Relaxed structures: F-43m ErAuSn(110) on P3221 SiO2(01-11)

2 cells of ErAuSn(110) on 2 of SiO2(01-11), with [1-10] along [2-1-10]; the film is strained by +4.2% and +3.4% in the plane and −3.2% along its normal. The learned potential PET-MAD placed the film on the substrate, for up to three pairs of terminations. DFT then relaxed up to 6 Å on each side of the interface, with the rest of the substrate held and the rest of the film rigid, and the same atoms of each slab alone.

The interface (20 Au, 20 Er, 72 O, 36 Si and 20 Sn atoms), relaxed in r2SCAN+rVV10:
168
Lattice="4.874 0 0 0 13.6808 0 0 0 56" pbc="T T F"
O 3.545 5.478 7.43
O 1.108 12.318 7.43
O 1.809 3.472 8.229
O 4.245 10.313 8.229
Si 2.731 4.816 8.545
Si 0.294 11.656 8.545
O 4.761 1.616 8.695
O 2.324 8.456 8.695
Si 1.31 2.265 9.115
Si 3.747 9.106 9.115
O 2.303 0.99 9.243
O 4.74 7.83 9.243
O 1.646 5.864 9.334
O 4.083 12.705 9.334
Si 3.807 0.562 9.4
Si 1.37 7.403 9.4
O 3.58 4.306 9.902
O 1.143 11.146 9.902
O 1.1 2.708 10.675
O 3.537 9.549 10.675
O 4.152 0.84 11.346
O 1.715 7.68 11.346
Si 3.594 4.703 11.434
Si 1.157 11.543 11.434
O 4.586 5.973 11.717
O 2.149 12.813 11.717
Si 0.173 2.236 11.868
Si 2.61 9.077 11.868
O 2.179 5.136 12.069
O 4.616 11.976 12.069
O 4.017 3.386 12.296
Si 1.16 6.329 12.288
O 1.58 10.226 12.296
Si 3.597 13.17 12.288
O 1.107 1.922 13.123
O 3.544 8.762 13.123
O 1.107 6.646 13.864
O 3.544 13.487 13.864
Si 1.132 2.183 14.719
Si 3.569 9.024 14.719
O 4.112 5.115 14.867
O 1.675 11.955 14.867
O 2.092 3.444 15.039
O 4.529 10.285 15.039
Si 0.173 6.402 15.154
Si 2.61 13.242 15.154
O 4.529 2.519 15.269
O 2.092 9.36 15.269
O 1.675 0.849 15.441
O 4.112 7.689 15.441
Si 3.569 3.78 15.59
Si 1.132 10.621 15.59
O 1.107 6.158 16.445
O 3.544 12.998 16.445
O 3.544 4.042 17.185
O 1.107 10.882 17.185
Si 1.132 6.419 18.04
Si 3.569 13.259 18.04
O 1.675 2.51 18.189
O 4.112 9.351 18.189
O 4.529 0.84 18.361
O 2.092 7.68 18.361
Si 2.61 3.797 18.476
Si 0.173 10.638 18.476
O 4.529 6.755 18.591
O 2.092 13.595 18.591
O 1.675 5.085 18.763
O 4.112 11.925 18.763
Si 1.132 1.176 18.911
Si 3.569 8.016 18.911
O 3.544 3.553 19.766
O 1.107 10.393 19.766
O 1.107 1.437 20.507
O 3.544 8.277 20.507
O 1.598 6.749 21.325
Si 3.545 3.813 21.364
Si 1.141 10.655 21.369
O 4.139 13.574 21.615
O 4.496 5.075 21.678
Si 2.548 7.992 21.727
O 2.107 11.909 21.708
Si 0.187 1.205 21.831
O 2.063 4.17 21.895
O 4.542 10.986 21.931
O 4.094 2.478 22.076
O 1.694 9.313 22.07
Si 1.107 5.453 22.16
Si 3.576 12.227 22.307
O 3.467 7.595 22.982
O 1.097 1.013 23.154
O 1.147 5.889 23.713
O 3.51 12.416 23.913
Si 3.781 8.034 24.482
O 0.059 9.137 24.483
Si 1.259 1.356 24.73
O 2.308 2.582 24.875
O 4.476 4.181 24.854
Si 0.445 5.54 25.132
O 1.637 11.013 25.128
O 2.471 8.491 25.306
Si 2.629 12.273 25.269
O 4.691 1.661 25.444
O 4.154 6.709 25.384
O 1.855 0.04 25.502
Si 1.171 9.511 25.647
Si 3.695 3.001 25.664
O 1.47 5.638 26.333
O 3.506 12.191 26.624
Er 2.726 7.009 27.299
Er 3.332 0.265 27.899
Au 0.715 9.094 27.902
Sn 3.306 3.488 28.161
Sn 3.256 10.448 28.221
Au 0.904 2.022 28.343
Au 3.208 5.712 30.033
Sn 0.729 7.35 30.028
Er 0.792 4.091 30.246
Au 3.249 12.346 30.235
Sn 0.824 0.213 30.278
Er 0.81 10.75 30.285
Er 3.242 0.458 32.45
Au 0.804 2.099 32.45
Sn 3.24 3.792 32.449
Er 3.242 7.298 32.45
Au 0.804 8.94 32.45
Sn 3.24 10.632 32.449
Sn 0.803 0.372 34.714
Er 0.805 3.878 34.715
Au 3.241 5.52 34.716
Sn 0.803 7.212 34.714
Er 0.805 10.718 34.715
Au 3.241 12.36 34.716
Er 3.242 0.458 36.981
Au 0.804 2.099 36.981
Sn 3.24 3.792 36.98
Er 3.242 7.298 36.981
Au 0.804 8.94 36.981
Sn 3.24 10.632 36.98
Sn 0.803 0.372 39.245
Er 0.805 3.878 39.247
Au 3.241 5.52 39.247
Sn 0.803 7.212 39.245
Er 0.805 10.718 39.247
Au 3.241 12.36 39.247
Er 3.242 0.458 41.512
Au 0.804 2.099 41.513
Sn 3.24 3.792 41.511
Er 3.242 7.298 41.512
Au 0.804 8.94 41.513
Sn 3.24 10.632 41.511
Sn 0.803 0.372 43.777
Er 0.805 3.878 43.778
Au 3.241 5.52 43.778
Sn 0.803 7.212 43.777
Er 0.805 10.718 43.778
Au 3.241 12.36 43.778
Er 3.243 0.444 46.105
Au 0.805 2.074 46.066
Sn 3.237 3.771 46.101
Er 3.243 7.284 46.105
Au 0.805 8.915 46.066
Sn 3.237 10.611 46.101
Er 0.801 3.868 48.322
Au 3.241 5.606 48.347
Er 0.801 10.708 48.322
Au 3.241 12.447 48.347
Sn 0.799 0.35 48.496
Sn 0.799 7.19 48.496

The strained slab of F-43m ErAuSn(110) alone (20 Au, 20 Er and 20 Sn atoms), relaxed in r2SCAN+rVV10:
60
Lattice="4.874 0 0 0 13.6808 0 0 0 34.56" pbc="T T F"
Sn 3.215 3.776 6.945
Sn 3.215 10.614 6.947
Er 3.215 0.454 7.158
Au 0.779 2.114 7.235
Er 3.215 7.292 7.157
Au 0.779 8.952 7.236
Sn 0.778 0.311 9.341
Er 0.778 3.868 9.346
Sn 0.778 7.151 9.341
Er 0.777 10.708 9.346
Au 3.215 5.501 9.36
Au 3.215 12.342 9.359
Er 3.215 0.424 11.618
Au 0.778 2.066 11.619
Sn 3.214 3.758 11.617
Er 3.215 7.265 11.618
Au 0.778 8.906 11.619
Sn 3.214 10.599 11.617
Sn 0.777 0.338 13.883
Er 0.778 3.844 13.884
Au 3.215 5.486 13.884
Sn 0.777 7.178 13.883
Er 0.778 10.685 13.884
Au 3.215 12.326 13.884
Er 3.215 0.424 16.15
Sn 3.214 3.758 16.149
Er 3.215 7.265 16.15
Sn 3.214 10.599 16.149
Au 0.778 2.066 16.15
Au 0.778 8.906 16.15
Sn 0.777 0.338 18.414
Er 0.778 3.844 18.415
Au 3.215 5.486 18.416
Sn 0.777 7.178 18.414
Er 0.778 10.685 18.415
Au 3.215 12.326 18.416
Er 3.215 0.424 20.681
Au 0.778 2.066 20.681
Sn 3.214 3.758 20.68
Er 3.215 7.265 20.681
Au 0.778 8.906 20.681
Sn 3.214 10.599 20.68
Sn 0.777 0.338 22.945
Er 0.778 3.844 22.947
Au 3.215 5.486 22.947
Sn 0.777 7.178 22.945
Er 0.778 10.685 22.947
Au 3.215 12.326 22.947
Au 0.778 2.041 25.234
Au 0.778 8.881 25.234
Er 3.217 0.41 25.273
Sn 3.211 3.737 25.27
Er 3.217 7.251 25.273
Sn 3.211 10.578 25.27
Er 0.775 3.834 27.491
Au 3.214 5.572 27.516
Er 0.775 10.675 27.491
Au 3.214 12.413 27.516
Sn 0.773 0.316 27.665
Sn 0.773 7.157 27.665
